Relaxed point defects in SeAl2O6 (P42/mnm)

Each is one defect in a periodic cell, named by the atoms that it adds and removes. Nearby atoms may have rearranged, and its site needn't be the most stable one. Unless it was free, the lattice is the bulk crystal's, which may come from another functional.

Se in place of one O atom (Al20O59Se11, charge -4), loosely relaxed in r2SCAN+rVV10:
90
Lattice="0 4.3411 8.4335 8.6821 -4.3411 0 4.3411 8.6821 0" pbc="T T T"
O 7.285 -1.459 -0.001
Se 4.437 0.075 0.004
Se 1.7 0.904 0.001
O 3.057 3.133 0.002
O 5.596 5.549 0.006
O 9.882 5.591 0
O 7.312 7.184 0.012
Al 6.455 -2.169 1.393
Al 6.55 2.146 1.429
Al 10.798 2.107 1.389
O 5.181 3.492 1.386
O 9.494 3.489 1.364
O 7.806 5.112 1.382
O 12.066 5.097 1.414
O 3.519 5.165 1.386
Al 6.484 6.493 1.381
O 5 7.664 1.428
O 5.214 -0.826 1.486
O 7.832 0.889 1.54
O 9.595 -0.857 1.562
O 3.651 1.128 1.634
Al 2.311 2.376 1.603
Al 4.345 0.047 2.839
Al 8.669 -0.018 2.842
Al 8.674 4.332 2.811
Al 4.396 4.371 2.844
O 2.953 7.345 2.821
O 7.329 7.377 2.836
Al 4.335 8.68 2.811
O 7.338 -1.362 2.875
O 10.022 1.309 2.858
O 1.384 1.359 2.943
O 5.698 1.37 2.937
O 7.32 3.043 2.894
O 5.723 5.664 2.859
O 10.008 5.665 2.866
O 3.023 3.122 3.051
O 7.81 0.874 4.25
Se 6.525 2.178 4.24
Se 10.844 2.17 4.155
O 9.535 3.442 4.16
O 5.241 3.481 4.239
O 3.501 5.29 4.174
O 7.825 5.252 4.178
O 12.172 5.261 4.192
Se 6.542 6.534 4.192
Se 10.844 6.512 4.195
O 5.232 7.81 4.18
O 9.543 7.796 4.22
O 3.473 0.922 4.281
Se 2.172 2.183 4.296
O 0.855 3.437 4.279
O 3.013 7.467 5.391
O 10.064 1.35 5.508
O 5.707 5.726 5.496
O 10.028 5.659 5.514
O 7.331 7.4 5.532
Al 8.668 -0.01 5.626
O 5.669 1.334 5.57
O 2.968 3.034 5.637
O 7.363 2.973 5.566
Al 8.677 4.332 5.584
Al 4.348 4.39 5.605
O 11.635 7.332 5.552
Al 4.377 8.703 5.576
Al 8.69 8.685 5.614
O 5.706 9.985 5.608
O 3.657 5.474 6.811
Al 2.312 6.721 6.84
O 9.604 3.497 6.867
O 7.841 5.239 6.885
O 7.72 0.75 7.021
Al 6.455 2.171 7.041
O 0.648 3.315 7.014
O 5.219 3.52 6.955
Al 6.552 6.492 7.001
Al 10.801 6.451 7
O 5.177 7.832 7.041
O 3.514 9.506 7.03
O 9.501 7.833 7.05
O 7.81 9.456 7.053
Al 6.479 10.833 7.081
Se 8.678 4.327 8.429
O 5.782 5.664 8.432
O 10.03 5.664 8.414
O 11.615 7.34 8.423
O 7.408 7.39 8.43
Se 12.817 8.554 8.432
Se 4.354 8.67 8.43
Se 8.646 8.661 8.43

Se in place of one O atom (Al20O59Se11, charge +3, atomic moments summing to 0.9 μB), loosely relaxed in r2SCAN+rVV10:
90
Lattice="0 4.3411 8.4335 8.6821 -4.3411 0 4.3411 8.6821 0" pbc="T T T"
O 5.577 6.097 -0.001
O 9.508 -0.864 1.33
O 5.157 -0.735 1.343
O 7.828 0.785 1.317
O 3.41 0.86 1.337
O 9.543 3.514 1.341
O 7.837 5.126 1.331
Al 10.808 2.122 1.439
Al 6.494 2.204 1.398
O 5.174 3.51 1.406
O 3.429 5.154 1.438
O 12.115 5.274 1.426
Al 6.331 -2.129 1.452
Al 2.326 2.337 1.533
Al 6.697 6.517 1.494
O 5.278 7.78 1.617
O 7.28 -1.302 2.848
Al 4.34 0.047 2.846
Al 8.637 -0.016 2.83
O 1.358 1.401 2.819
O 5.673 1.36 2.847
O 7.357 2.99 2.844
Al 8.669 4.326 2.835
Al 4.393 4.41 2.837
O 2.97 7.384 2.828
O 9.976 1.339 2.867
O 3.055 3.069 2.94
O 5.751 5.678 2.875
O 9.971 5.691 2.88
O 7.438 7.336 2.912
Al 4.338 8.722 2.884
O 3.443 0.898 4.206
O 7.773 0.907 4.203
Se 2.187 2.19 4.224
Se 6.492 2.202 4.196
Se 10.844 2.197 4.173
O 9.554 3.449 4.209
O 0.888 3.467 4.195
O 5.252 3.498 4.211
O 7.783 5.213 4.227
O 3.459 5.29 4.208
O 12.154 5.295 4.207
Se 6.533 6.518 4.238
Se 10.833 6.541 4.216
O 5.268 7.826 4.215
O 9.578 7.823 4.22
Al 8.667 0.041 5.537
O 5.617 1.364 5.538
O 3.076 3.02 5.531
O 9.983 5.68 5.543
O 3.035 7.425 5.462
O 10.038 1.392 5.588
O 7.297 3.019 5.569
Al 8.647 4.322 5.58
Al 4.343 4.4 5.577
O 5.681 5.702 5.583
O 7.373 7.326 5.588
O 11.661 7.374 5.575
Al 4.389 8.741 5.587
Al 8.68 8.665 5.593
O 5.752 10.016 5.561
O 0.931 3.436 6.805
Al 2.328 6.678 6.872
O 7.768 0.929 6.993
Al 6.33 2.215 6.964
Al 6.496 6.545 7.031
Al 10.813 6.463 6.963
O 5.174 7.849 7.016
O 3.434 9.494 6.983
Al 6.701 10.859 6.953
O 9.51 3.474 7.083
O 5.155 3.609 7.08
O 7.829 5.122 7.099
O 3.413 5.204 7.084
O 9.549 7.858 7.084
O 7.837 9.467 7.092
Se 8.656 1.337 8.424
O 7.435 2.887 8.425
O 3.087 3.124 8.432
Se 4.323 4.429 8.43
Se 8.735 4.431 8.423
O 9.963 5.63 8.421
O 5.578 5.688 8.43
O 11.737 7.243 8.423
O 2.975 7.339 8.422
O 7.419 7.369 8.429
Se 4.248 8.604 8.428
Se 8.697 8.64 8.429
O 9.913 10 8.427
Se 4.691 12.01 8.428

Se in place of one O atom (Al20O59Se11, charge +1, atomic moments summing to 0.9 μB), loosely relaxed in r2SCAN+rVV10:
90
Lattice="0 4.3411 8.4335 8.6821 -4.3411 0 4.3411 8.6821 0" pbc="T T T"
O 3.078 -1.288 0.023
Se 0.023 0.014 0.003
O 1.265 1.353 0.031
O 11.788 3.053 0.04
O 5.6 5.687 0.036
O 9.606 -0.611 1.238
Al 6.465 -2.178 1.341
O 5.205 -0.794 1.343
O 7.788 0.899 1.262
Al 2.313 2.34 1.305
O 9.509 3.513 1.343
O 5.199 3.569 1.33
O 3.474 5.147 1.332
O 7.824 5.154 1.345
O 3.478 0.835 1.379
Al 10.801 2.131 1.354
Al 6.476 2.22 1.365
O 12.151 5.129 1.389
Al 6.529 6.528 1.41
O 5.212 7.926 1.422
O 7.608 -1.369 2.585
Al 8.577 0.25 2.733
Al 4.398 -0.026 2.805
O 5.65 1.38 2.839
O 3.143 2.966 2.824
Al 8.678 4.334 2.801
Al 4.348 4.359 2.806
O 9.963 5.691 2.785
O 2.954 7.185 2.834
O 9.957 1.366 2.851
Se 0.515 2.002 2.914
O 7.342 2.994 2.851
O 5.659 5.728 2.866
O 7.385 7.331 2.861
Al 4.147 8.409 2.879
O 0.716 3.492 4.034
O 3.565 0.783 4.249
O 7.698 0.875 4.202
Se 10.805 2.113 4.233
Se 6.476 2.196 4.21
O 9.572 3.45 4.213
O 5.244 3.501 4.22
O 3.397 5.168 4.204
O 7.776 5.206 4.201
Se 6.546 6.516 4.216
O 9.596 7.825 4.211
O 5.287 7.869 4.196
Se 2.418 2.026 4.323
O 11.939 4.91 4.322
Se 10.747 6.413 4.308
O 9.958 1.271 5.545
Al 8.581 -0.028 5.602
O 5.655 1.375 5.579
O 3.049 2.99 5.601
O 7.337 2.991 5.559
Al 8.652 4.316 5.588
Al 4.358 4.386 5.607
O 5.656 5.734 5.559
O 3.018 7.218 5.575
O 7.375 7.327 5.572
Al 8.755 8.633 5.646
Al 4.369 8.677 5.639
O 9.913 5.702 5.651
O 11.715 7.311 5.682
O 5.705 10.018 5.697
Al 6.506 2.187 7.033
O 9.508 3.522 7.032
O 7.792 5.154 7.036
Al 2.131 6.49 7.023
Al 6.503 6.532 7.035
O 7.844 0.835 7.097
O 5.182 3.55 7.076
O 0.87 3.559 7.091
O 3.465 5.145 7.072
Al 10.876 6.531 7.071
O 5.204 7.882 7.081
O 9.553 7.881 7.101
O 3.507 9.51 7.082
O 7.855 9.505 7.076
Al 6.509 10.852 7.094
O 3.119 7.399 8.345
O 7.424 3.044 8.405
Se 4.331 4.361 8.424
Se 8.661 4.382 8.36
O 5.567 5.672 8.419
O 9.92 5.705 8.371
O 7.402 7.406 8.407
Se 4.36 8.72 8.416
Se 8.673 8.687 8.43
O 9.947 9.986 8.417

Se in place of one O atom (Al20O59Se11, charge +5, atomic moments summing to 0.8 μB), loosely relaxed in r2SCAN+rVV10:
90
Lattice="0 4.3411 8.4335 8.6821 -4.3411 0 4.3411 8.6821 0" pbc="T T T"
O 3.069 -1.292 0.028
O 5.594 1.311 0.012
O 7.499 3.06 0.028
O 9.982 5.677 0.008
O 1.269 1.301 0.069
O 11.813 3.063 0.051
Al 6.499 -1.99 1.34
O 7.856 0.836 1.338
Al 2.265 2.389 1.258
O 5.22 3.52 1.326
O 3.536 5.103 1.334
Al 6.584 6.336 1.333
O 5.152 -0.761 1.36
O 9.526 -0.813 1.364
O 3.435 0.869 1.401
Al 10.884 2.027 1.378
Al 6.548 2.185 1.387
O 9.698 3.57 1.438
O 7.908 5.136 1.365
O 12.188 5.196 1.391
O 5.263 7.752 1.442
Al 4.487 0.132 2.814
Al 8.657 0.05 2.817
O 2.94 2.98 2.828
Al 4.365 4.278 2.8
Al 8.611 4.26 2.795
Al 11.273 4.434 2.764
O 10.037 5.728 2.819
O 7.278 7.461 2.796
Se 5.927 8.681 2.761
O 7.32 -1.268 2.869
O 10.024 1.307 2.872
O 5.717 1.401 2.858
O 7.364 2.996 2.868
O 5.773 5.641 2.908
O 3.126 7.143 2.854
O 9.775 3.57 4.108
O 3.386 0.791 4.165
O 7.783 0.916 4.224
Se 6.533 2.191 4.232
O 0.852 3.534 4.241
O 5.238 3.457 4.214
O 3.463 5.124 4.218
O 7.891 5.223 4.199
O 12.092 5.263 4.15
Se 2.229 6.382 4.221
O 5.301 7.835 4.152
O 9.544 7.823 4.202
Se 2.111 2.307 4.325
Se 6.575 6.297 4.337
Se 10.86 6.657 4.275
O 7.392 3.034 5.549
O 3.085 7.283 5.514
Al 8.653 0.068 5.626
O 5.667 1.382 5.562
O 10.01 1.371 5.569
O 3.006 2.994 5.609
Al 4.351 4.295 5.623
Al 8.788 4.332 5.62
O 5.666 5.652 5.613
O 10.04 5.747 5.569
O 7.361 7.282 5.558
O 11.705 7.397 5.603
Al 4.294 8.743 5.585
Al 8.68 8.71 5.611
O 5.615 10.065 5.656
Al 6.512 2.221 7.022
Al 2.196 6.518 7.008
O 5.224 7.883 7.032
O 7.834 0.882 7.085
O 5.169 3.526 7.09
O 9.561 3.519 7.079
O 0.839 3.577 7.112
O 3.479 5.146 7.068
O 7.878 5.181 7.057
Al 6.541 6.53 7.1
Al 10.883 6.525 7.066
O 9.575 7.888 7.073
O 3.51 9.519 7.075
O 7.861 9.508 7.085
Al 6.503 10.863 7.083
O 3.133 7.397 8.334
Se 8.636 0.075 8.402
O 7.421 3.091 8.407
Se 4.324 4.356 8.411
Se 8.687 4.366 8.414
O 9.97 5.644 8.428
Se 4.391 8.68 8.385
Se 8.757 8.708 8.405
O 5.622 9.978 8.432

Se in place of one O atom (Al20O59Se11, charge -1, atomic moments summing to 0.9 μB), loosely relaxed in r2SCAN+rVV10:
90
Lattice="0 4.3411 8.4335 8.6821 -4.3411 0 4.3411 8.6821 0" pbc="T T T"
O 3.028 -1.431 0.008
Se 4.443 0.062 0
Se 1.636 0.912 0.006
O 3.064 3.141 0.004
O 5.629 5.571 0.004
Al 6.487 -2.179 1.398
O 5.233 -0.822 1.415
O 9.514 -0.828 1.372
O 7.855 0.817 1.361
Al 10.784 2.105 1.411
Al 6.525 2.188 1.402
O 5.176 3.516 1.379
O 9.492 3.494 1.355
O 7.839 5.148 1.369
O 12.066 5.095 1.395
O 3.508 5.18 1.374
Al 6.493 6.509 1.388
O 4.97 7.64 1.421
O 3.675 1.06 1.539
Al 2.319 2.37 1.554
Al 4.363 0.023 2.834
Al 8.658 -0.023 2.841
Al 8.677 4.339 2.818
Al 4.387 4.39 2.842
O 2.937 7.336 2.846
O 7.338 7.375 2.841
Al 4.33 8.674 2.812
O 7.34 -1.353 2.855
O 5.731 1.342 2.889
O 9.998 1.295 2.855
O 1.371 1.392 2.895
O 7.354 3.005 2.864
O 5.728 5.668 2.869
O 10.007 5.676 2.866
O 3.011 3.127 2.99
O 3.479 0.923 4.244
O 7.809 0.879 4.228
Se 6.524 2.172 4.221
Se 10.835 2.169 4.181
O 9.532 3.441 4.195
O 0.862 3.451 4.25
O 5.247 3.467 4.222
O 7.816 5.24 4.204
O 3.492 5.286 4.208
O 12.161 5.259 4.193
Se 6.538 6.532 4.204
Se 10.839 6.506 4.2
O 5.234 7.807 4.196
O 9.552 7.79 4.214
Se 2.177 2.185 4.274
O 10.005 5.643 5.542
O 5.736 5.701 5.538
O 11.624 7.326 5.548
O 2.993 7.466 5.453
Al 8.662 -0.016 5.622
O 5.675 1.345 5.557
O 10.044 1.376 5.559
O 2.981 3.039 5.619
O 7.361 2.982 5.573
Al 8.664 4.328 5.589
Al 4.369 4.367 5.603
O 7.36 7.365 5.562
Al 4.37 8.718 5.584
Al 8.692 8.691 5.608
O 5.717 9.994 5.59
O 3.678 5.402 6.899
Al 2.319 6.71 6.893
O 7.722 0.75 7.035
Al 6.487 2.161 7.028
O 5.237 3.521 7.016
Al 10.787 6.449 6.993
Al 6.527 6.533 7.025
O 4.964 11.977 7.018
O 9.517 3.518 7.058
O 7.857 5.161 7.064
O 9.497 7.838 7.066
O 5.171 7.855 7.051
O 3.504 9.519 7.051
O 7.844 9.494 7.064
Al 6.49 10.849 7.067
O 7.426 3.011 8.429
Se 8.669 4.323 8.431
O 9.942 5.587 8.424
O 5.746 5.661 8.431
O 11.561 7.305 8.426
O 7.405 7.407 8.429
Se 12.78 8.499 8.432
Se 4.363 8.702 8.431
Se 8.665 8.685 8.43
O 9.941 9.971 8.431

Se in place of one O atom (Al20O59Se11, charge -3, atomic moments summing to 0.9 μB), loosely relaxed in r2SCAN+rVV10:
90
Lattice="0 4.3411 8.4335 8.6821 -4.3411 0 4.3411 8.6821 0" pbc="T T T"
Se 4.443 0.069 0
Se 1.695 0.9 0.007
O 3.053 3.141 0.002
O 5.6 5.549 0.004
O 9.911 5.612 -0.001
O 7.317 7.177 0.011
Al 6.468 -2.168 1.399
Al 10.794 2.108 1.398
Al 6.537 2.165 1.413
O 5.177 3.503 1.385
O 9.498 3.493 1.36
O 7.822 5.123 1.382
O 12.069 5.103 1.408
O 3.51 5.171 1.383
Al 6.484 6.494 1.381
O 4.98 7.648 1.432
O 9.557 -0.855 1.478
O 5.234 -0.831 1.484
O 7.846 0.859 1.465
O 3.658 1.129 1.636
Al 2.322 2.37 1.589
Al 4.351 0.041 2.833
Al 8.666 -0.024 2.845
O 11.622 3.005 2.832
Al 8.677 4.333 2.813
Al 4.39 4.379 2.841
O 7.329 7.375 2.839
Al 4.332 8.68 2.812
O 7.344 -1.361 2.873
O 10.012 1.302 2.856
O 1.369 1.379 2.928
O 5.723 1.354 2.918
O 7.337 3.024 2.877
O 5.728 5.661 2.863
O 10.014 5.662 2.871
O 3 3.146 3.032
O 7.813 0.877 4.236
Se 6.525 2.175 4.23
Se 10.842 2.17 4.166
O 9.529 3.438 4.174
O 5.24 3.471 4.227
O 7.825 5.245 4.189
O 3.5 5.297 4.183
O 12.168 5.263 4.195
Se 6.542 6.534 4.196
Se 10.841 6.509 4.199
O 5.228 7.807 4.189
O 9.545 7.789 4.219
O 3.476 0.924 4.272
Se 2.175 2.186 4.288
O 0.853 3.443 4.268
O 2.985 7.486 5.413
O 10.047 1.364 5.525
O 10.019 5.65 5.529
O 5.731 5.712 5.509
O 7.347 7.383 5.547
Al 8.663 -0.011 5.625
O 5.679 1.332 5.561
O 2.969 3.038 5.63
O 7.366 2.974 5.562
Al 8.674 4.326 5.583
Al 4.357 4.385 5.606
O 11.626 7.332 5.551
Al 4.371 8.709 5.58
Al 8.694 8.686 5.611
O 5.709 9.987 5.601
O 3.664 5.471 6.806
Al 2.323 6.709 6.858
O 7.724 0.757 7.026
Al 6.469 2.172 7.031
O 0.631 3.303 7.01
O 5.238 3.514 6.953
O 9.561 3.493 6.952
O 7.851 5.206 6.958
Al 6.54 6.511 7.013
Al 10.796 6.451 6.999
O 5.173 7.842 7.041
O 3.506 9.511 7.036
O 9.503 7.837 7.058
O 7.827 9.468 7.053
Al 6.48 10.834 7.078
O 7.347 2.938 8.431
Se 8.672 4.323 8.43
O 9.996 5.633 8.419
O 5.784 5.674 8.43
O 11.588 7.323 8.424
O 7.413 7.402 8.429
Se 12.798 8.526 8.432
Se 4.352 8.679 8.43
Se 8.657 8.677 8.43

Se in place of one Al atom (Al19O60Se11, charge +3), loosely relaxed in r2SCAN+rVV10:
90
Lattice="0 4.3411 8.4335 8.6821 -4.3411 0 4.3411 8.6821 0" pbc="T T T"
O 3.022 -1.261 0.024
O 7.403 -1.311 0.011
O 1.252 1.256 0.004
Se 4.347 4.342 0.013
O 9.996 5.608 0.009
O 5.617 5.65 0.031
O 7.861 0.833 1.349
O 3.482 0.854 1.348
Al 10.85 2.14 1.349
O 9.547 3.487 1.346
Al 6.438 -2.106 1.388
O 5.134 -0.805 1.363
O 9.511 -0.832 1.358
Al 2.17 2.195 1.36
Al 6.514 2.17 1.389
O 5.165 3.508 1.36
O 7.892 5.146 1.364
O 3.511 5.17 1.367
O 12.19 5.164 1.424
Al 6.587 6.446 1.405
O 5.169 7.851 1.429
Al 8.68 0.013 2.807
Al 4.311 0.058 2.809
O 1.283 1.29 2.807
Al 4.345 4.326 2.825
Al 8.712 4.281 2.807
O 3.059 7.386 2.804
Se 4.343 8.68 2.829
O 7.315 -1.332 2.86
O 5.675 1.348 2.861
O 10.077 1.369 2.864
O 2.949 2.967 2.872
O 7.344 2.997 2.861
O 5.711 5.669 2.872
O 10.012 5.691 2.861
O 7.353 7.33 2.873
O 3.413 0.901 4.22
O 7.807 0.887 4.2
Se 6.507 2.174 4.212
O 0.88 3.438 4.199
O 9.61 3.434 4.213
O 5.211 3.456 4.218
O 3.461 5.241 4.211
O 7.852 5.185 4.217
O 12.188 5.174 4.161
Se 6.622 6.409 4.207
Se 10.746 6.609 4.191
O 5.175 7.85 4.164
O 9.518 7.834 4.213
Se 2.19 2.208 4.284
Se 2.156 6.472 4.273
O 5.685 5.71 5.545
O 10.049 5.664 5.529
O 7.323 7.349 5.543
O 11.682 7.314 5.532
Al 8.663 -0.005 5.569
O 5.677 1.343 5.566
O 10.023 1.318 5.591
O 2.996 3.022 5.601
O 7.341 2.996 5.567
Al 4.356 4.348 5.615
Al 8.702 4.294 5.623
O 3.011 7.339 5.574
Al 8.665 8.719 5.624
O 5.674 10.031 5.585
Al 4.345 8.684 5.66
Al 6.488 2.189 7.037
Al 6.52 6.512 7.049
Al 10.844 6.496 7.021
O 7.836 0.827 7.054
O 0.825 3.496 7.055
O 5.157 3.517 7.086
O 9.515 3.49 7.084
O 3.505 5.183 7.073
O 7.858 5.16 7.063
Al 2.18 6.515 7.051
O 9.521 7.848 7.058
O 5.186 7.863 7.085
O 3.52 9.526 7.082
O 7.859 9.515 7.095
Al 6.528 10.842 7.077
Se 8.676 -0.003 8.338
Se 8.678 4.337 8.429
Se 4.329 4.366 8.429
O 5.622 5.627 8.431
O 9.976 5.614 8.411
O 3.053 7.408 8.427
O 7.413 7.396 8.431
O 11.765 7.414 8.428
Se 8.701 8.66 8.431
